Relaxed structures from a DFT study of Mg on Ga's site at the threading screw (c-type) dislocation in GaN (P63mc)

They can include metastable forms and reference structures, such as a clean host or a free molecule. Learned potentials proposed many of the starting structures, and made any amorphous part.

The defect in the dipole's cell (Ga335MgN336, charge -1), relaxed in r2SCAN:
672
Lattice="17.5781 -19.2567 2.5678 20.6375 19.2567 -2.5087 0 0 10.3674" pbc="T T T"
N 15.385 13.293 -1.389
N 16.968 10.532 -1.336
N 23.312 10.566 -1.303
N 24.895 13.331 -1.293
N 20.139 10.553 -1.241
N 18.547 13.312 -1.187
N 21.722 13.326 -1.16
N 23.292 16.095 -0.991
Ga 13.75 8.698 -0.913
Ga 26.52 8.728 -0.891
N 20.116 16.084 -0.948
Ga 15.348 11.45 -0.796
Ga 15.344 5.949 -0.654
Ga 24.924 5.987 -0.672
Ga 16.942 8.701 -0.679
Ga 23.329 8.728 -0.666
Ga 24.925 11.477 -0.733
Ga 20.136 8.717 -0.595
Ga 18.536 11.459 -0.616
Ga 21.731 11.471 -0.596
Ga 16.934 14.208 -0.571
Ga 18.542 5.962 -0.504
Ga 21.735 5.976 -0.507
Ga 20.126 14.214 -0.459
Ga 23.321 14.222 -0.51
N 4.25 3.241 -0.252
Ga 16.954 3.213 -0.322
Ga 20.145 3.224 -0.271
Ga 23.328 3.24 -0.332
Ga 18.513 16.957 -0.242
Ga 21.701 16.965 -0.226
Ga 12.199 0.462 0.023
Ga 15.387 0.467 -0.004
Ga 18.572 0.471 0.01
Ga 21.744 0.484 0.021
Ga 24.887 0.519 0.005
N 32.845 3.215 -0.018
N 7.494 3.23 0.06
N 9.264 0.388 0.236
Ga 2.632 2.288 0.23
Ga 23.392 -2.259 0.391
Ga 5.827 2.286 0.353
Ga 34.467 2.259 0.374
N 28.253 -3.178 0.491
Ga 13.828 -2.283 0.483
N 29.671 3.254 0.536
N 9.051 5.95 0.505
N 31.243 5.986 0.457
Ga 26.576 -2.224 0.634
Ga 31.269 2.256 0.611
N 10.619 8.703 0.7
N 29.656 8.737 0.726
Ga 24.985 -5.009 0.791
N 8.949 -3.144 0.775
N 10.737 3.214 0.81
Ga 32.869 5.014 0.829
N 7.43 -5.922 0.917
Ga 12.245 -5.023 0.906
Ga 10.635 -2.244 0.938
Ga 9.049 2.385 0.874
Ga 7.392 5.032 0.874
N 28.069 5.968 0.921
N 12.22 5.944 0.976
N 13.792 8.695 1.043
Ga 10.65 -7.77 1.136
Ga 26.568 -7.78 1.086
N 31.392 -3.183 1.147
N 26.485 8.737 1.064
Ga 28.151 -4.998 1.194
Ga 8.985 7.78 1.153
N 15.393 11.435 1.157
N 24.899 11.5 1.222
N 5.814 -3.162 1.314
N 26.438 3.218 1.336
Ga 29.724 5.005 1.275
N 15.37 5.92 1.303
N 24.889 5.98 1.28
N 16.964 8.685 1.275
N 23.308 8.731 1.288
N 18.553 11.465 1.338
Ga 9.063 -4.984 1.36
N 13.799 3.137 1.442
Ga 10.581 5.024 1.394
N 21.725 5.951 1.446
N 20.136 8.709 1.359
N 21.723 11.485 1.357
N 16.977 14.224 1.383
N 23.309 14.255 1.445
Ga 7.477 -7.771 1.494
Ga 29.739 -7.789 1.451
N 34.521 -3.173 1.519
Ga 29.746 -2.223 1.542
N 18.549 5.933 1.45
Ga 12.162 7.787 1.54
Ga 28.114 7.795 1.534
N 20.138 14.238 1.494
N 16.969 3.165 1.635
N 23.316 3.184 1.621
Ga 31.331 -5.042 1.688
N 7.162 -0.37 1.663
N 28.248 0.298 1.741
N 20.147 3.179 1.684
Ga 13.756 10.536 1.65
Ga 26.523 10.565 1.712
N 18.548 16.994 1.712
N 21.713 17.003 1.729
Ga 5.876 -5.031 1.783
N 4.163 -0.389 1.805
Mg 28.182 2.327 1.824
Ga 26.513 5.048 1.809
Ga 15.346 7.782 1.843
Ga 24.926 7.818 1.848
Ga 15.371 13.252 1.844
Ga 7.396 -2.253 1.888
N 1.021 -0.409 1.852
N 32.871 -0.382 1.864
N 36.064 -0.412 1.918
Ga 13.751 5.027 1.872
Ga 16.951 10.525 1.895
Ga 23.332 10.563 1.927
Ga 24.928 13.319 1.935
N 12.251 0.29 1.978
N 15.414 0.394 1.952
N 18.59 0.417 1.966
N 21.777 0.424 1.978
N 24.986 0.416 1.966
Ga 18.545 7.79 2
Ga 21.738 7.805 2.003
Ga 20.14 10.547 1.99
Ga 18.542 13.288 2.042
N 29.536 -0.333 2.06
Ga 12.23 2.219 2.058
Ga 16.95 5.041 2.101
Ga 23.339 5.058 2.084
Ga 21.732 13.304 2.069
N 18.614 -16.022 2.247
Ga 4.247 -2.279 2.187
Ga 32.9 -2.296 2.151
N 2.619 2.352 2.186
Ga 20.146 5.05 2.166
Ga 23.32 16.058 2.236
N 15.408 -16.029 2.296
N 17.018 -2.337 2.281
N 20.21 -2.326 2.267
N 23.416 -2.322 2.35
Ga 8.805 0.343 2.31
Ga 15.381 2.288 2.321
Ga 24.965 2.332 2.274
N 34.441 2.339 2.335
N 5.804 2.38 2.303
Ga 20.125 16.043 2.28
N 13.838 -2.361 2.435
Ga 18.564 2.3 2.402
Ga 21.754 2.309 2.401
N 17.003 -13.289 2.497
N 20.212 -13.284 2.509
N 18.615 -5.07 2.487
N 21.813 -5.062 2.539
N 13.794 -13.289 2.641
N 18.608 -10.548 2.604
N 17.011 -7.812 2.629
N 20.213 -7.806 2.618
N 15.42 -5.079 2.584
N 26.649 -2.351 2.612
Ga 2.598 0.462 2.587
Ga 5.715 0.474 2.584
N 31.212 2.407 2.608
N 23.425 -13.289 2.692
N 15.404 -10.552 2.678
N 21.815 -10.546 2.685
N 25.01 -5.052 2.747
Ga 17.009 -0.453 2.703
Ga 20.191 -0.444 2.708
Ga 23.39 -0.424 2.735
Ga 34.467 0.439 2.681
Ga 31.33 0.531 2.666
Ga 37.648 0.452 2.663
Ga 17.017 -16.975 2.797
N 13.814 -7.813 2.791
N 23.414 -7.801 2.759
Ga 13.847 -0.459 2.755
Ga 26.623 -0.413 2.75
N 8.963 2.27 2.83
N 7.421 5.06 2.828
N 32.84 5.071 2.787
N 25.015 -10.551 2.919
N 12.203 -10.53 2.9
N 12.233 -5.089 2.859
N 10.68 -2.42 2.898
N 26.602 -7.801 3.042
Ga 18.62 -3.2 2.981
Ga 21.811 -3.185 3.02
Ga 4.2 3.213 2.975
Ga 15.415 -14.23 3.115
Ga 18.605 -14.222 3.056
Ga 21.792 -14.22 3.146
N 10.61 -7.768 3.093
Ga 15.447 -3.21 3.068
Ga 10.718 -0.534 3.108
N 9.031 7.767 3.111
Ga 17.014 -11.472 3.232
Ga 20.201 -11.465 3.239
Ga 17.03 -5.961 3.204
Ga 20.212 -5.949 3.185
N 28.203 -5.071 3.152
Ga 25.009 -3.162 3.199
Ga 32.846 3.185 3.203
Ga 15.43 -8.721 3.338
Ga 18.614 -8.712 3.256
Ga 21.798 -8.705 3.325
Ga 23.394 -5.939 3.316
N 9.011 -4.989 3.322
Ga 7.376 3.18 3.272
N 29.614 5.011 3.254
Ga 13.825 -11.473 3.378
Ga 23.384 -11.467 3.404
N 29.786 -7.803 3.408
Ga 13.855 -5.974 3.382
Ga 12.303 -3.24 3.364
N 10.626 4.971 3.356
Ga 24.975 -8.71 3.542
N 7.433 -7.75 3.451
N 29.937 -2.514 3.488
N 12.203 7.752 3.499
N 28.064 7.797 3.492
Ga 12.239 -8.704 3.564
Ga 26.558 -5.95 3.612
N 31.422 -5.101 3.636
N 13.791 10.527 3.607
Ga 10.651 -11.464 3.668
Ga 10.655 -5.934 3.723
N 5.845 -4.978 3.741
Ga 28.188 -3.236 3.715
Ga 8.978 5.926 3.729
Ga 31.271 5.929 3.677
N 26.487 10.567 3.668
N 7.429 -2.171 3.847
N 13.794 4.986 3.83
N 26.449 5.038 3.773
N 15.376 7.763 3.799
N 24.892 7.807 3.803
N 16.967 10.534 3.849
N 15.381 13.298 3.796
Ga 9.062 -8.696 3.895
Ga 28.15 -8.713 3.874
N 27.916 2.194 3.875
Ga 29.552 3.195 3.91
Ga 10.572 8.701 3.927
N 20.138 10.553 3.943
N 23.312 10.566 3.881
N 24.896 13.331 3.891
Ga 29.749 -5.968 4.038
Ga 9.08 -3.165 3.98
N 12.241 2.177 4.002
Ga 10.565 3.139 4.003
N 23.299 5.041 4.039
N 18.552 7.78 3.953
N 21.723 7.797 3.956
Ga 29.698 8.714 3.952
N 18.546 13.313 3.997
N 21.721 13.326 4.024
Ga 7.478 -5.93 4.144
N 32.987 -2.27 4.099
N 4.254 -2.231 4.143
Ga 29.716 -0.725 4.13
N 16.965 5.012 4.056
N 20.137 5.028 4.12
Ga 28.092 5.966 4.141
N 24.855 2.278 4.236
Ga 12.153 5.932 4.202
N 20.115 16.085 4.236
N 23.292 16.094 4.192
N 15.381 2.247 4.275
Ga 13.749 8.7 4.271
Ga 26.52 8.726 4.292
Ga 31.394 -3.315 4.403
N 18.555 2.264 4.356
N 21.719 2.274 4.354
Ga 15.346 11.453 4.388
Ga 5.895 -3.176 4.539
N 2.643 0.502 4.54
N 5.848 0.536 4.517
Ga 15.344 5.95 4.53
Ga 24.921 5.983 4.507
Ga 16.941 8.702 4.504
Ga 23.329 8.728 4.518
Ga 24.925 11.476 4.45
N 31.302 0.412 4.635
N 34.492 0.481 4.636
N 37.671 0.491 4.617
Ga 26.495 3.235 4.578
Ga 20.136 8.717 4.589
Ga 18.535 11.46 4.568
Ga 21.73 11.471 4.588
Ga 16.932 14.21 4.613
Ga 34.52 -3.228 4.745
N 13.777 -0.508 4.711
N 16.978 -0.491 4.658
N 20.159 -0.483 4.662
N 23.315 -0.481 4.689
N 26.403 -0.494 4.721
Ga 13.743 3.2 4.664
Ga 18.541 5.963 4.679
Ga 21.733 5.977 4.675
Ga 20.125 14.214 4.725
Ga 23.321 14.222 4.674
N 17.005 -16.917 4.754
Ga 23.322 3.24 4.843
N 18.602 -3.227 4.937
Ga 7.506 -0.403 4.902
Ga 28.008 0.515 4.937
N 4.248 3.241 4.932
Ga 16.953 3.213 4.862
Ga 20.143 3.224 4.912
Ga 18.513 16.957 4.942
N 18.603 -14.175 5.01
N 15.395 -3.232 5.025
N 21.808 -3.222 4.977
Ga 4.255 -0.449 5.038
Ga 21.701 16.965 4.958
N 15.402 -14.182 5.071
N 21.8 -14.166 5.1
N 20.215 -5.963 5.14
Ga 1.053 -0.46 5.08
Ga 32.882 -0.5 5.073
Ga 36.079 -0.473 5.143
N 10.465 -0.405 5.089
N 17.005 -11.443 5.186
N 20.208 -11.438 5.192
N 18.611 -8.703 5.209
N 17.007 -5.967 5.158
N 25.019 -3.219 5.16
Ga 12.198 0.462 5.207
Ga 15.386 0.467 5.179
Ga 18.571 0.47 5.193
Ga 21.743 0.483 5.203
Ga 24.889 0.514 5.175
N 7.494 3.23 5.244
N 32.808 3.212 5.166
N 13.802 -11.446 5.333
N 15.405 -8.706 5.292
N 21.816 -8.704 5.279
N 13.797 -5.963 5.339
N 23.422 -5.963 5.273
N 12.168 -3.205 5.328
N 23.411 -11.449 5.358
N 9.263 0.388 5.419
Ga 2.63 2.289 5.413
Ga 15.407 -16.063 5.523
Ga 18.597 -16.051 5.475
N 12.198 -8.703 5.521
N 25.017 -8.718 5.499
Ga 17.011 -2.284 5.51
Ga 20.2 -2.277 5.494
Ga 5.826 2.287 5.537
N 10.602 -11.468 5.626
N 26.621 -5.959 5.572
Ga 23.389 -2.26 5.574
Ga 34.451 2.261 5.553
N 31.226 5.971 5.635
Ga 17.006 -13.305 5.725
Ga 20.191 -13.296 5.737
N 10.591 -5.934 5.683
Ga 18.613 -5.034 5.717
N 28.247 -3.174 5.677
Ga 13.827 -2.284 5.667
N 9.051 5.95 5.689
Ga 18.605 -10.545 5.834
N 28.198 -8.728 5.831
Ga 20.205 -7.786 5.848
Ga 15.427 -5.039 5.814
Ga 21.802 -5.025 5.767
Ga 26.566 -2.225 5.805
Ga 31.248 2.24 5.811
N 29.58 3.221 5.842
Ga 13.82 -13.309 5.867
Ga 23.375 -13.301 5.918
Ga 15.419 -10.551 5.907
Ga 21.792 -10.541 5.914
N 9.019 -8.698 5.852
Ga 17.018 -7.792 5.859
N 10.619 8.704 5.883
N 29.653 8.733 5.909
Ga 13.831 -7.794 6.021
Ga 23.392 -7.782 5.988
N 29.792 -5.955 5.995
Ga 24.983 -5.011 5.975
N 8.948 -3.145 5.959
N 10.737 3.214 5.994
Ga 32.86 5.013 6.015
Ga 12.232 -10.552 6.127
Ga 24.978 -10.551 6.147
N 7.43 -5.924 6.101
Ga 12.244 -5.024 6.09
Ga 10.635 -2.244 6.122
Ga 9.049 2.385 6.058
Ga 7.392 5.032 6.058
N 28.051 5.972 6.097
N 12.22 5.944 6.159
N 13.791 8.696 6.227
N 26.481 8.736 6.247
Ga 10.649 -7.773 6.319
Ga 26.568 -7.78 6.269
N 31.382 -3.17 6.335
Ga 8.985 7.78 6.337
N 15.391 11.438 6.34
Ga 28.151 -4.995 6.377
N 24.898 11.499 6.406
Ga 9.063 -4.985 6.544
N 5.814 -3.163 6.498
N 26.475 3.182 6.541
Ga 29.704 5.035 6.477
N 15.37 5.92 6.487
N 24.894 5.961 6.462
N 16.963 8.686 6.458
N 20.136 8.708 6.543
N 23.31 8.725 6.472
N 18.553 11.464 6.521
N 21.724 11.482 6.541
Ga 29.739 -7.787 6.634
N 13.799 3.137 6.626
Ga 10.581 5.024 6.577
N 18.549 5.933 6.634
N 21.726 5.95 6.63
N 16.977 14.224 6.567
N 23.309 14.254 6.629
Ga 7.477 -7.772 6.677
N 34.52 -3.171 6.702
Ga 29.734 -2.195 6.72
Ga 12.162 7.787 6.724
Ga 28.11 7.8 6.72
N 20.138 14.237 6.678
N 7.162 -0.371 6.847
N 16.97 3.165 6.819
N 23.325 3.185 6.801
Ga 13.755 10.537 6.834
Ga 31.326 -5.034 6.871
N 28.247 0.359 6.915
N 20.15 3.179 6.868
Ga 26.521 10.565 6.896
N 18.549 16.993 6.895
N 21.714 17.002 6.912
Ga 5.876 -5.031 6.966
N 1.022 -0.409 7.035
N 4.163 -0.39 6.989
N 32.875 -0.376 7.046
Ga 28.108 2.298 7.036
Ga 26.522 5.056 7.001
Ga 15.346 7.782 7.027
Ga 24.928 7.81 7.031
Ga 15.369 13.255 7.026
Ga 7.396 -2.253 7.072
N 36.066 -0.412 7.102
N 15.414 0.394 7.135
N 18.589 0.418 7.149
N 24.981 0.413 7.143
Ga 13.751 5.027 7.056
Ga 16.951 10.526 7.079
Ga 23.333 10.56 7.11
Ga 24.928 13.318 7.119
N 12.251 0.29 7.162
N 21.776 0.425 7.161
Ga 12.23 2.219 7.241
Ga 18.545 7.79 7.184
Ga 21.738 7.804 7.187
Ga 20.139 10.547 7.173
Ga 18.541 13.288 7.226
Ga 32.899 -2.291 7.334
N 29.536 -0.281 7.255
Ga 16.95 5.041 7.285
Ga 23.337 5.058 7.272
Ga 21.732 13.303 7.253
N 18.61 -16.023 7.431
Ga 4.247 -2.279 7.37
N 2.62 2.352 7.369
Ga 20.146 5.051 7.35
Ga 23.321 16.058 7.419
N 15.397 -16.03 7.48
N 17.018 -2.337 7.465
N 20.211 -2.326 7.45
N 23.416 -2.321 7.534
Ga 8.805 0.343 7.493
Ga 15.382 2.288 7.505
Ga 24.938 2.314 7.475
N 34.449 2.342 7.513
N 5.804 2.38 7.486
Ga 20.126 16.042 7.464
N 13.838 -2.361 7.619
Ga 18.565 2.3 7.585
Ga 21.754 2.31 7.585
N 16.999 -13.29 7.68
N 20.211 -13.284 7.692
N 18.615 -5.071 7.671
N 21.814 -5.062 7.722
N 13.786 -13.293 7.825
N 18.607 -10.549 7.788
N 17.011 -7.813 7.812
N 20.213 -7.806 7.802
N 15.42 -5.08 7.768
N 26.652 -2.336 7.788
Ga 2.598 0.462 7.771
Ga 5.716 0.474 7.768
Ga 37.65 0.453 7.847
N 31.245 2.423 7.794
N 23.424 -13.289 7.876
N 15.401 -10.553 7.862
N 21.815 -10.545 7.869
N 23.414 -7.799 7.943
N 25.013 -5.048 7.931
Ga 13.847 -0.459 7.939
Ga 17.009 -0.453 7.887
Ga 20.189 -0.443 7.891
Ga 23.383 -0.427 7.921
Ga 34.474 0.442 7.865
Ga 31.356 0.545 7.865
Ga 17.011 -16.974 7.979
N 13.812 -7.815 7.975
N 12.233 -5.09 8.043
Ga 26.593 -0.415 7.95
N 8.963 2.269 8.013
N 7.421 5.06 8.011
N 32.846 5.083 7.971
N 25.016 -10.55 8.103
N 12.199 -10.536 8.083
N 10.68 -2.421 8.082
Ga 18.604 -14.222 8.239
N 26.603 -7.798 8.226
Ga 18.621 -3.2 8.165
Ga 21.81 -3.186 8.204
Ga 4.2 3.213 8.158
Ga 15.411 -14.23 8.299
Ga 21.791 -14.219 8.33
N 10.609 -7.77 8.277
N 28.204 -5.063 8.336
Ga 15.446 -3.21 8.252
Ga 10.718 -0.535 8.291
N 9.031 7.766 8.295
Ga 17.013 -11.473 8.416
Ga 20.201 -11.465 8.422
Ga 18.614 -8.713 8.439
Ga 17.029 -5.961 8.387
Ga 20.212 -5.949 8.369
Ga 25.012 -3.158 8.382
Ga 32.877 3.199 8.392
N 29.63 5.066 8.42
Ga 15.429 -8.722 8.521
Ga 21.798 -8.705 8.509
Ga 23.395 -5.937 8.5
N 9.01 -4.99 8.505
Ga 12.303 -3.241 8.548
Ga 7.376 3.179 8.455
N 10.626 4.971 8.539
Ga 13.823 -11.475 8.561
Ga 23.384 -11.466 8.588
N 7.432 -7.752 8.635
N 29.786 -7.8 8.591
Ga 13.854 -5.975 8.565
Ga 12.238 -8.707 8.747
Ga 24.976 -8.709 8.726
N 29.936 -2.485 8.664
N 12.203 7.752 8.682
N 28.065 7.804 8.677
Ga 10.647 -11.469 8.85
Ga 26.56 -5.947 8.796
N 31.418 -5.093 8.819
N 13.791 10.526 8.79
Ga 10.655 -5.935 8.907
N 5.845 -4.979 8.925
Ga 28.195 -3.228 8.899
Ga 8.978 5.926 8.913
Ga 31.285 5.951 8.869
N 26.487 10.569 8.852
N 7.429 -2.171 9.031
N 27.953 2.257 8.989
Ga 29.642 3.233 9.018
N 13.795 4.985 9.013
N 26.457 5.05 8.952
N 15.376 7.763 8.982
N 24.893 7.808 8.984
Ga 9.062 -8.698 9.079
Ga 28.15 -8.712 9.057
N 18.553 7.779 9.137
N 21.724 7.796 9.14
Ga 10.572 8.7 9.111
Ga 29.7 8.719 9.136
Ga 29.748 -5.966 9.222
Ga 9.08 -3.166 9.163
N 12.241 2.177 9.186
Ga 10.565 3.138 9.187
N 16.965 5.012 9.24
N 23.303 5.04 9.224
Ga 7.477 -5.931 9.327
N 32.989 -2.268 9.282
N 4.255 -2.232 9.326
Ga 29.723 -0.7 9.319
N 20.138 5.027 9.303
Ga 28.104 5.972 9.334
N 24.863 2.276 9.417
Ga 12.153 5.932 9.386
N 15.382 2.247 9.459
N 18.556 2.265 9.539
N 21.723 2.275 9.538
Ga 31.392 -3.306 9.581
Ga 5.895 -3.176 9.723
N 2.645 0.502 9.724
N 5.849 0.535 9.7
N 16.978 -0.49 9.842
N 20.16 -0.482 9.845
N 31.316 0.415 9.816
N 34.498 0.481 9.819
N 37.674 0.491 9.801
Ga 13.743 3.2 9.848
Ga 26.5 3.255 9.779
N 17.008 -16.917 9.936
Ga 34.521 -3.228 9.929
N 13.777 -0.508 9.895
N 23.317 -0.479 9.874
N 26.404 -0.479 9.901
N 18.603 -3.226 10.12
Ga 7.506 -0.404 10.085
N 18.604 -14.174 10.194
N 15.396 -3.231 10.208
N 21.81 -3.221 10.161
Ga 4.256 -0.449 10.222
Ga 28.016 0.508 10.161
N 15.405 -14.18 10.255
N 21.801 -14.166 10.284
N 17.008 -5.966 10.342
N 20.216 -5.963 10.323
N 25.026 -3.213 10.343
Ga 1.054 -0.461 10.264
Ga 32.89 -0.501 10.261
Ga 36.083 -0.475 10.327
N 10.466 -0.405 10.272
N 17.007 -11.442 10.37
N 20.209 -11.437 10.376
N 18.612 -8.703 10.393
N 13.805 -11.44 10.516
N 23.411 -11.449 10.542
N 15.406 -8.704 10.476
N 21.817 -8.703 10.463
N 13.799 -5.961 10.522
N 23.424 -5.961 10.457
N 12.169 -3.204 10.511
Ga 15.414 -16.061 10.706
Ga 18.6 -16.05 10.658
N 12.201 -8.697 10.703
N 25.017 -8.718 10.682
Ga 17.011 -2.283 10.694
Ga 20.201 -2.277 10.678
N 10.609 -11.453 10.806
N 26.621 -5.959 10.755
Ga 17.008 -13.303 10.909
Ga 20.192 -13.295 10.921
N 10.592 -5.932 10.867
Ga 18.614 -5.033 10.9
Ga 18.606 -10.544 11.018
N 9.02 -8.694 11.035
N 28.198 -8.729 11.015
Ga 17.019 -7.791 11.043
Ga 20.206 -7.785 11.032
Ga 15.429 -5.038 10.998
Ga 21.803 -5.025 10.951
Ga 13.827 -13.302 11.052
Ga 23.376 -13.301 11.102
Ga 15.422 -10.548 11.091
Ga 21.793 -10.541 11.097
Ga 13.833 -7.791 11.205
Ga 23.393 -7.781 11.172
N 29.793 -5.958 11.179
Ga 24.978 -10.551 11.331
Ga 12.237 -10.543 11.311
